Relaxed structures from a DFT study of the reaction SiH2* → SiH* + H* (decomposition of an adsorbed fragment; the group's H moves to a surface Si atom that is bonded to its site) bridging neighbouring atoms of two dimers in one row (Si and Si) on otherwise clean Si(001)-2×1, with one P atom in the nearest like top site that isn't bonded to the site

They can include metastable forms and reference structures, such as a clean host or a free molecule. Learned potentials proposed many of the starting structures, and made any amorphous part.

A slab (H34PSi112, net moment 1 μB), relaxed in r2SCAN+rVV10 with the first 64 atoms held:
147
Lattice="15.3748 0 0 0 15.3748 0 0 0 25" pbc="T T F"
H 1.922 0.789 6
H 5.766 0.789 6
H 9.609 0.789 6
H 13.453 0.789 6
H 1.922 3.055 6
H 5.766 3.055 6
H 9.609 3.055 6
H 13.453 3.055 6
H 1.922 4.633 6
H 5.766 4.633 6
H 9.609 4.633 6
H 13.453 4.633 6
H 1.922 6.899 6
H 5.766 6.899 6
H 9.609 6.899 6
H 13.453 6.899 6
H 1.922 8.476 6
H 5.766 8.476 6
H 9.609 8.476 6
H 13.453 8.476 6
H 1.922 10.742 6
H 5.766 10.742 6
H 9.609 10.742 6
H 13.453 10.742 6
H 1.922 12.32 6
H 5.766 12.32 6
H 9.609 12.32 6
H 13.453 12.32 6
H 1.922 14.586 6
H 5.766 14.586 6
H 9.609 14.586 6
H 13.453 14.586 6
Si 1.922 1.922 6.968
Si 5.766 1.922 6.968
Si 9.609 1.922 6.968
Si 13.453 1.922 6.968
Si 1.922 5.766 6.968
Si 5.766 5.766 6.968
Si 9.609 5.766 6.968
Si 13.453 5.766 6.968
Si 1.922 9.609 6.968
Si 5.766 9.609 6.968
Si 9.609 9.609 6.968
Si 13.453 9.609 6.968
Si 1.922 13.453 6.968
Si 5.766 13.453 6.968
Si 9.609 13.453 6.968
Si 13.453 13.453 6.968
Si 0 1.922 8.327
Si 3.844 1.922 8.327
Si 7.687 1.922 8.327
Si 11.531 1.922 8.327
Si 0 5.766 8.327
Si 3.844 5.766 8.327
Si 7.687 5.766 8.327
Si 11.531 5.766 8.327
Si 0 9.609 8.327
Si 3.844 9.609 8.327
Si 7.687 9.609 8.327
Si 11.531 9.609 8.327
Si 0 13.453 8.327
Si 3.844 13.453 8.327
Si 7.687 13.453 8.327
Si 11.531 13.453 8.327
Si 3.906 -0.001 9.691
Si 15.339 0 9.694
Si 3.864 3.847 9.691
Si 15.311 3.844 9.682
Si 7.636 3.85 9.691
Si 11.541 3.852 9.692
Si 3.898 7.678 9.67
Si 7.664 7.683 9.673
Si 11.603 7.674 9.67
Si 15.36 7.684 9.684
Si 3.861 11.538 9.678
Si 7.638 11.533 9.677
Si 11.572 11.544 9.666
Si 15.324 11.535 9.675
Si 7.667 15.371 9.695
Si 11.557 15.366 9.713
Si 1.943 0.002 10.94
Si 1.89 3.842 10.942
Si 1.954 7.685 10.94
Si 9.643 7.657 10.904
Si 1.899 11.531 10.941
Si 9.613 11.566 10.907
Si 9.582 3.878 10.974
Si 9.598 15.342 11.012
Si 13.424 3.842 11.141
Si 5.779 7.661 11.115
Si 13.483 7.678 11.136
Si 5.74 11.546 11.119
Si 13.444 11.543 11.126
Si 5.798 0 11.161
Si 13.455 0 11.165
Si 5.747 3.854 11.151
Si 9.713 9.61 12.111
Si 1.916 1.921 12.271
Si 9.611 1.936 12.26
Si 1.92 5.765 12.269
Si 9.582 5.809 12.314
Si 1.946 9.608 12.266
Si 1.914 13.454 12.266
Si 9.58 13.401 12.355
Si 5.747 9.599 12.463
Si 13.5 9.614 12.51
Si 5.761 1.938 12.562
Si 13.434 1.934 12.568
Si 5.775 5.767 12.582
Si 13.454 5.759 12.553
Si 5.762 13.443 12.572
Si 13.439 13.443 12.569
Si 7.867 9.574 13.467
Si 11.46 9.614 13.69
Si 3.73 1.818 13.81
Si 11.38 1.89 13.799
Si 0.098 2.029 13.808
Si 7.816 2.058 13.776
Si 0.106 5.654 13.809
Si 11.414 5.792 13.797
Si 3.733 5.873 13.807
Si 3.768 9.5 13.799
Si 0.128 9.716 13.792
Si 0.103 13.338 13.806
Si 11.406 13.462 13.836
Si 3.726 13.564 13.8
Si 7.809 5.776 13.867
Si 7.748 13.33 13.909
Si 2.847 3.846 14.546
Si 0.998 7.684 14.533
Si 2.868 11.526 14.531
Si 0.982 15.372 14.538
Si 8.653 0.016 14.605
Si 10.651 3.855 14.866
Si 10.787 7.748 14.915
Si 10.8 11.473 14.925
Si 8.4 7.847 14.986
Si 8.42 11.278 15
Si 10.872 0 15.112
P 8.343 3.88 15.096
Si 3.207 0 15.265
Si 0.624 3.84 15.269
Si 3.224 7.692 15.26
Si 0.645 11.523 15.259
H 6.149 9.576 16.398
Si 7.639 9.563 16.498
H 8.013 9.554 17.941

A slab (H34PSi112, net moment 1 μB), relaxed in r2SCAN+rVV10 with the first 64 atoms held:
147
Lattice="15.3748 0 0 0 15.3748 0 0 0 25" pbc="T T F"
H 1.922 0.789 6
H 5.766 0.789 6
H 9.609 0.789 6
H 13.453 0.789 6
H 1.922 3.055 6
H 5.766 3.055 6
H 9.609 3.055 6
H 13.453 3.055 6
H 1.922 4.633 6
H 5.766 4.633 6
H 9.609 4.633 6
H 13.453 4.633 6
H 1.922 6.899 6
H 5.766 6.899 6
H 9.609 6.899 6
H 13.453 6.899 6
H 1.922 8.476 6
H 5.766 8.476 6
H 9.609 8.476 6
H 13.453 8.476 6
H 1.922 10.742 6
H 5.766 10.742 6
H 9.609 10.742 6
H 13.453 10.742 6
H 1.922 12.32 6
H 5.766 12.32 6
H 9.609 12.32 6
H 13.453 12.32 6
H 1.922 14.586 6
H 5.766 14.586 6
H 9.609 14.586 6
H 13.453 14.586 6
Si 1.922 1.922 6.968
Si 5.766 1.922 6.968
Si 9.609 1.922 6.968
Si 13.453 1.922 6.968
Si 1.922 5.766 6.968
Si 5.766 5.766 6.968
Si 9.609 5.766 6.968
Si 13.453 5.766 6.968
Si 1.922 9.609 6.968
Si 5.766 9.609 6.968
Si 9.609 9.609 6.968
Si 13.453 9.609 6.968
Si 1.922 13.453 6.968
Si 5.766 13.453 6.968
Si 9.609 13.453 6.968
Si 13.453 13.453 6.968
Si 0 1.922 8.327
Si 3.844 1.922 8.327
Si 7.687 1.922 8.327
Si 11.531 1.922 8.327
Si 0 5.766 8.327
Si 3.844 5.766 8.327
Si 7.687 5.766 8.327
Si 11.531 5.766 8.327
Si 0 9.609 8.327
Si 3.844 9.609 8.327
Si 7.687 9.609 8.327
Si 11.531 9.609 8.327
Si 0 13.453 8.327
Si 3.844 13.453 8.327
Si 7.687 13.453 8.327
Si 11.531 13.453 8.327
Si 3.874 -0.001 9.7
Si 15.31 0 9.682
Si 3.899 3.845 9.682
Si 7.659 3.848 9.685
Si 15.347 3.845 9.69
Si 11.565 3.853 9.696
Si 3.869 7.678 9.679
Si 7.646 7.684 9.684
Si 11.579 7.675 9.664
Si 15.329 7.684 9.677
Si 3.897 11.539 9.668
Si 7.667 11.535 9.676
Si 11.6 11.543 9.67
Si 15.361 11.534 9.684
Si 7.631 15.371 9.698
Si 11.524 15.366 9.705
Si 1.891 0.002 10.939
Si 1.945 3.843 10.942
Si 1.905 7.686 10.94
Si 9.629 7.66 10.914
Si 1.954 11.533 10.94
Si 9.645 11.567 10.914
Si 9.605 3.876 10.97
Si 9.564 15.346 11.004
Si 13.418 0 11.139
Si 5.782 3.845 11.143
Si 13.459 3.848 11.146
Si 5.747 7.66 11.129
Si 13.447 7.677 11.127
Si 13.481 11.536 11.133
Si 5.776 11.553 11.112
Si 5.757 -0.001 11.177
Si 9.711 9.613 12.128
Si 1.915 1.921 12.271
Si 9.565 1.938 12.256
Si 1.918 5.765 12.269
Si 9.573 5.803 12.316
Si 1.946 9.609 12.265
Si 1.914 13.455 12.267
Si 9.538 13.408 12.351
Si 13.446 1.924 12.549
Si 5.741 9.611 12.459
Si 13.498 9.603 12.517
Si 13.453 13.453 12.55
Si 5.772 1.943 12.574
Si 5.771 5.752 12.577
Si 13.447 5.767 12.558
Si 5.771 13.437 12.584
Si 7.854 9.589 13.469
Si 11.462 9.606 13.712
Si 0.097 1.814 13.807
Si 3.731 2.032 13.809
Si 7.824 1.961 13.804
Si 11.39 1.959 13.767
Si 3.732 5.65 13.805
Si 11.4 5.78 13.801
Si 0.104 5.879 13.806
Si 0.13 9.499 13.792
Si 3.766 9.717 13.798
Si 3.727 13.345 13.801
Si 11.422 13.392 13.809
Si 0.103 13.562 13.808
Si 7.796 5.757 13.865
Si 7.759 13.426 13.928
Si 2.85 0 14.541
Si 0.979 3.845 14.541
Si 2.869 7.69 14.531
Si 0.996 11.532 14.532
Si 10.458 15.363 14.567
Si 10.602 3.862 14.905
Si 10.759 7.733 14.903
Si 10.745 11.457 14.936
Si 8.374 7.844 14.977
Si 8.355 11.32 14.99
P 8.297 3.851 15.082
Si 8.253 0.039 15.172
Si 0.623 0.001 15.267
Si 3.199 3.843 15.267
Si 0.645 7.694 15.261
Si 3.22 11.528 15.257
H 6.132 9.569 16.392
Si 7.623 9.571 16.484
H 8.001 9.56 17.927

A slab (H34PSi112, net moment 1 μB), relaxed in r2SCAN+rVV10 with the first 64 atoms held:
147
Lattice="15.3748 0 0 0 15.3748 0 0 0 25" pbc="T T F"
H 1.922 0.789 6
H 5.766 0.789 6
H 9.609 0.789 6
H 13.453 0.789 6
H 1.922 3.055 6
H 5.766 3.055 6
H 9.609 3.055 6
H 13.453 3.055 6
H 1.922 4.633 6
H 5.766 4.633 6
H 9.609 4.633 6
H 13.453 4.633 6
H 1.922 6.899 6
H 5.766 6.899 6
H 9.609 6.899 6
H 13.453 6.899 6
H 1.922 8.476 6
H 5.766 8.476 6
H 9.609 8.476 6
H 13.453 8.476 6
H 1.922 10.742 6
H 5.766 10.742 6
H 9.609 10.742 6
H 13.453 10.742 6
H 1.922 12.32 6
H 5.766 12.32 6
H 9.609 12.32 6
H 13.453 12.32 6
H 1.922 14.586 6
H 5.766 14.586 6
H 9.609 14.586 6
H 13.453 14.586 6
Si 1.922 1.922 6.968
Si 5.766 1.922 6.968
Si 9.609 1.922 6.968
Si 13.453 1.922 6.968
Si 1.922 5.766 6.968
Si 5.766 5.766 6.968
Si 9.609 5.766 6.968
Si 13.453 5.766 6.968
Si 1.922 9.609 6.968
Si 5.766 9.609 6.968
Si 9.609 9.609 6.968
Si 13.453 9.609 6.968
Si 1.922 13.453 6.968
Si 5.766 13.453 6.968
Si 9.609 13.453 6.968
Si 13.453 13.453 6.968
Si 0 1.922 8.327
Si 3.844 1.922 8.327
Si 7.687 1.922 8.327
Si 11.531 1.922 8.327
Si 0 5.766 8.327
Si 3.844 5.766 8.327
Si 7.687 5.766 8.327
Si 11.531 5.766 8.327
Si 0 9.609 8.327
Si 3.844 9.609 8.327
Si 7.687 9.609 8.327
Si 11.531 9.609 8.327
Si 0 13.453 8.327
Si 3.844 13.453 8.327
Si 7.687 13.453 8.327
Si 11.531 13.453 8.327
Si 3.877 0.001 9.699
Si 15.316 0.001 9.681
Si 3.899 3.847 9.679
Si 7.664 3.845 9.681
Si 11.574 3.849 9.691
Si 15.347 3.844 9.69
Si 3.864 7.679 9.681
Si 7.648 7.688 9.684
Si 11.574 7.684 9.674
Si 15.325 7.685 9.676
Si 3.883 11.538 9.662
Si 7.664 11.53 9.672
Si 11.582 11.534 9.685
Si 15.345 11.531 9.685
Si 7.647 15.372 9.7
Si 11.541 15.369 9.699
Si 1.896 0.003 10.941
Si 1.947 3.845 10.94
Si 1.9 7.684 10.943
Si 9.616 7.675 10.934
Si 1.942 11.533 10.935
Si 9.618 11.528 10.941
Si 9.612 3.856 10.955
Si 9.588 15.351 10.999
Si 13.431 0.003 11.14
Si 5.785 3.856 11.133
Si 13.464 3.851 11.149
Si 5.749 7.662 11.124
Si 13.452 7.679 11.131
Si 13.47 11.525 11.146
Si 5.765 11.55 11.091
Si 5.766 0.012 11.169
Si 9.757 9.594 12.224
Si 1.925 1.925 12.269
Si 9.614 1.931 12.269
Si 1.925 5.764 12.274
Si 9.629 5.782 12.276
Si 1.936 9.612 12.262
Si 9.588 13.41 12.317
Si 1.915 13.453 12.263
Si 5.712 9.619 12.45
Si 13.473 9.594 12.54
Si 5.744 13.435 12.55
Si 13.457 13.454 12.544
Si 13.454 1.927 12.552
Si 5.773 1.959 12.567
Si 5.784 5.76 12.575
Si 13.435 5.769 12.557
Si 7.809 9.6 13.513
Si 0.108 1.819 13.803
Si 11.413 1.946 13.789
Si 3.738 2.043 13.811
Si 7.833 2.055 13.777
Si 3.745 5.651 13.807
Si 7.845 5.736 13.813
Si 0.1 5.878 13.801
Si 11.401 5.878 13.797
Si 0.122 9.499 13.792
Si 11.47 9.488 13.805
Si 3.751 9.723 13.797
Si 3.723 13.342 13.799
Si 7.753 13.419 13.836
Si 11.426 13.408 13.787
Si 0.105 13.561 13.804
Si 2.86 0.007 14.534
Si 0.985 3.852 14.54
Si 2.873 7.687 14.528
Si 0.995 11.53 14.532
Si 8.442 0.049 14.87
Si 10.684 3.903 14.863
Si 8.678 7.735 14.882
Si 8.492 11.426 14.922
Si 10.738 15.364 14.864
Si 10.884 11.446 14.967
P 8.364 3.881 15.088
Si 0.637 0.003 15.256
Si 3.207 3.849 15.274
Si 0.651 7.691 15.253
Si 11.029 7.691 15.285
Si 3.223 11.531 15.266
H 6.118 9.522 15.92
Si 7.62 9.524 15.993
H 11.333 11.465 16.389

A slab (H36PSi112, net moment 1 μB), relaxed in r2SCAN+rVV10 with the first 64 atoms held:
149
Lattice="15.3748 0 0 0 15.3748 0 0 0 25" pbc="T T F"
H 1.922 0.789 6
H 5.766 0.789 6
H 9.609 0.789 6
H 13.453 0.789 6
H 1.922 3.055 6
H 5.766 3.055 6
H 9.609 3.055 6
H 13.453 3.055 6
H 1.922 4.633 6
H 5.766 4.633 6
H 9.609 4.633 6
H 13.453 4.633 6
H 1.922 6.899 6
H 5.766 6.899 6
H 9.609 6.899 6
H 13.453 6.899 6
H 1.922 8.476 6
H 5.766 8.476 6
H 9.609 8.476 6
H 13.453 8.476 6
H 1.922 10.742 6
H 5.766 10.742 6
H 9.609 10.742 6
H 13.453 10.742 6
H 1.922 12.32 6
H 5.766 12.32 6
H 9.609 12.32 6
H 13.453 12.32 6
H 1.922 14.586 6
H 5.766 14.586 6
H 9.609 14.586 6
H 13.453 14.586 6
Si 1.922 1.922 6.968
Si 5.766 1.922 6.968
Si 9.609 1.922 6.968
Si 13.453 1.922 6.968
Si 1.922 5.766 6.968
Si 5.766 5.766 6.968
Si 9.609 5.766 6.968
Si 13.453 5.766 6.968
Si 1.922 9.609 6.968
Si 5.766 9.609 6.968
Si 9.609 9.609 6.968
Si 13.453 9.609 6.968
Si 1.922 13.453 6.968
Si 5.766 13.453 6.968
Si 9.609 13.453 6.968
Si 13.453 13.453 6.968
Si 0 1.922 8.327
Si 3.844 1.922 8.327
Si 7.687 1.922 8.327
Si 11.531 1.922 8.327
Si 0 5.766 8.327
Si 3.844 5.766 8.327
Si 7.687 5.766 8.327
Si 11.531 5.766 8.327
Si 0 9.609 8.327
Si 3.844 9.609 8.327
Si 7.687 9.609 8.327
Si 11.531 9.609 8.327
Si 0 13.453 8.327
Si 3.844 13.453 8.327
Si 7.687 13.453 8.327
Si 11.531 13.453 8.327
Si 3.868 0.001 9.697
Si 15.333 0.002 9.686
Si 3.879 3.844 9.684
Si 7.651 3.846 9.681
Si 15.357 3.843 9.686
Si 11.582 3.851 9.686
Si 3.855 7.678 9.677
Si 7.639 7.688 9.682
Si 11.581 7.685 9.674
Si 15.343 7.683 9.681
Si 3.872 11.538 9.672
Si 7.657 11.531 9.678
Si 11.595 11.533 9.679
Si 15.363 11.533 9.681
Si 7.632 15.372 9.696
Si 11.547 15.368 9.698
Si 9.613 3.864 10.937
Si 9.614 7.681 10.924
Si 9.629 11.545 10.929
Si 1.906 0.003 10.966
Si 1.935 3.841 10.966
Si 1.911 7.683 10.967
Si 1.936 11.535 10.964
Si 9.581 15.358 10.98
Si 13.437 0.006 11.134
Si 5.77 3.836 11.131
Si 13.472 3.844 11.136
Si 5.739 7.656 11.116
Si 13.456 7.674 11.129
Si 13.485 11.535 11.131
Si 5.761 11.556 11.104
Si 5.753 0.009 11.165
Si 9.736 9.61 12.208
Si 1.92 1.922 12.289
Si 9.583 1.94 12.25
Si 1.918 5.762 12.286
Si 9.605 5.791 12.27
Si 1.937 9.61 12.277
Si 9.574 13.422 12.316
Si 1.917 13.455 12.282
Si 5.673 9.609 12.442
Si 13.469 1.928 12.546
Si 13.471 5.755 12.548
Si 13.529 9.605 12.514
Si 13.487 13.457 12.536
Si 5.757 1.942 12.573
Si 5.734 5.746 12.553
Si 5.734 13.448 12.561
Si 7.774 9.583 13.496
Si 11.507 9.602 13.741
Si 0.109 1.819 13.814
Si 3.727 2.03 13.818
Si 7.827 1.966 13.781
Si 11.407 1.974 13.756
Si 3.722 5.65 13.816
Si 7.792 5.676 13.774
Si 11.409 5.752 13.762
Si 0.112 5.867 13.814
Si 0.142 9.504 13.807
Si 3.734 9.715 13.812
Si 3.717 13.353 13.811
Si 11.451 13.411 13.777
Si 7.753 13.509 13.843
Si 0.117 13.557 13.814
Si 2.857 0.006 14.532
Si 10.469 0.001 14.543
Si 0.976 3.842 14.534
Si 2.873 7.684 14.522
Si 0.987 11.533 14.531
Si 10.623 3.861 14.95
Si 8.471 7.713 14.875
Si 8.455 11.453 14.879
Si 10.859 7.703 14.953
Si 10.84 11.481 14.972
P 8.293 3.845 15.073
Si 8.266 0.055 15.169
Si 0.634 0.001 15.265
Si 3.194 3.84 15.272
Si 0.651 7.687 15.263
Si 3.212 11.535 15.266
H 6.093 9.579 15.973
Si 7.595 9.576 16.003
H 11.092 3.845 16.363
H 11.316 7.718 16.373
H 11.305 11.472 16.389

A slab (H34PSi112, net moment 1 μB), relaxed in r2SCAN+rVV10 with the first 64 atoms held:
147
Lattice="15.3748 0 0 0 15.3748 0 0 0 25" pbc="T T F"
H 1.922 0.789 6
H 5.766 0.789 6
H 9.609 0.789 6
H 13.453 0.789 6
H 1.922 3.055 6
H 5.766 3.055 6
H 9.609 3.055 6
H 13.453 3.055 6
H 1.922 4.633 6
H 5.766 4.633 6
H 9.609 4.633 6
H 13.453 4.633 6
H 1.922 6.899 6
H 5.766 6.899 6
H 9.609 6.899 6
H 13.453 6.899 6
H 1.922 8.476 6
H 5.766 8.476 6
H 9.609 8.476 6
H 13.453 8.476 6
H 1.922 10.742 6
H 5.766 10.742 6
H 9.609 10.742 6
H 13.453 10.742 6
H 1.922 12.32 6
H 5.766 12.32 6
H 9.609 12.32 6
H 13.453 12.32 6
H 1.922 14.586 6
H 5.766 14.586 6
H 9.609 14.586 6
H 13.453 14.586 6
Si 1.922 1.922 6.968
Si 5.766 1.922 6.968
Si 9.609 1.922 6.968
Si 13.453 1.922 6.968
Si 1.922 5.766 6.968
Si 5.766 5.766 6.968
Si 9.609 5.766 6.968
Si 13.453 5.766 6.968
Si 1.922 9.609 6.968
Si 5.766 9.609 6.968
Si 9.609 9.609 6.968
Si 13.453 9.609 6.968
Si 1.922 13.453 6.968
Si 5.766 13.453 6.968
Si 9.609 13.453 6.968
Si 13.453 13.453 6.968
Si 0 1.922 8.327
Si 3.844 1.922 8.327
Si 7.687 1.922 8.327
Si 11.531 1.922 8.327
Si 0 5.766 8.327
Si 3.844 5.766 8.327
Si 7.687 5.766 8.327
Si 11.531 5.766 8.327
Si 0 9.609 8.327
Si 3.844 9.609 8.327
Si 7.687 9.609 8.327
Si 11.531 9.609 8.327
Si 0 13.453 8.327
Si 3.844 13.453 8.327
Si 7.687 13.453 8.327
Si 11.531 13.453 8.327
Si 3.875 0.001 9.697
Si 15.314 0.001 9.678
Si 3.906 3.846 9.682
Si 7.666 3.844 9.682
Si 11.577 3.85 9.689
Si 15.35 3.844 9.69
Si 3.864 7.679 9.68
Si 7.649 7.688 9.685
Si 11.572 7.684 9.676
Si 15.321 7.685 9.677
Si 3.89 11.539 9.664
Si 7.667 11.532 9.675
Si 11.586 11.534 9.683
Si 15.348 11.532 9.685
Si 7.637 15.372 9.696
Si 11.535 15.368 9.697
Si 1.894 0.004 10.938
Si 1.951 3.845 10.939
Si 1.898 7.685 10.939
Si 9.616 7.673 10.939
Si 1.946 11.533 10.934
Si 9.626 11.526 10.942
Si 9.618 3.861 10.954
Si 9.577 15.352 10.991
Si 13.428 0.003 11.133
Si 5.791 3.849 11.141
Si 13.466 3.853 11.148
Si 5.748 7.661 11.123
Si 13.447 7.68 11.135
Si 13.471 11.524 11.145
Si 5.771 11.557 11.099
Si 5.759 0.012 11.168
Si 9.753 9.593 12.229
Si 1.924 1.924 12.268
Si 9.587 1.934 12.259
Si 1.925 5.765 12.272
Si 9.627 5.781 12.285
Si 1.936 9.611 12.261
Si 9.565 13.41 12.315
Si 1.916 13.455 12.261
Si 5.711 9.619 12.447
Si 13.457 1.924 12.543
Si 13.469 9.596 12.545
Si 13.458 13.457 12.538
Si 5.786 1.949 12.576
Si 5.786 5.759 12.574
Si 13.432 5.767 12.561
Si 5.76 13.445 12.56
Si 7.803 9.606 13.513
Si 0.106 1.817 13.802
Si 3.742 2.039 13.807
Si 7.844 1.971 13.801
Si 11.413 1.968 13.774
Si 3.745 5.653 13.804
Si 7.841 5.727 13.818
Si 0.1 5.878 13.799
Si 11.398 5.874 13.807
Si 0.121 9.497 13.791
Si 11.465 9.492 13.811
Si 3.751 9.722 13.796
Si 3.728 13.347 13.795
Si 11.429 13.392 13.786
Si 0.105 13.561 13.802
Si 7.766 13.501 13.862
Si 2.856 0.007 14.534
Si 0.984 3.85 14.537
Si 2.873 7.687 14.53
Si 0.996 11.529 14.528
Si 10.475 15.37 14.559
Si 10.65 3.9 14.869
Si 8.667 7.738 14.887
Si 8.452 11.452 14.906
Si 10.842 11.445 14.972
P 8.342 3.855 15.074
Si 8.266 0.057 15.179
Si 0.63 0.002 15.259
Si 3.206 3.847 15.266
Si 0.649 7.69 15.254
Si 11.017 7.693 15.283
Si 3.222 11.534 15.259
H 6.115 9.514 15.918
Si 7.617 9.535 15.993
H 11.298 11.484 16.391
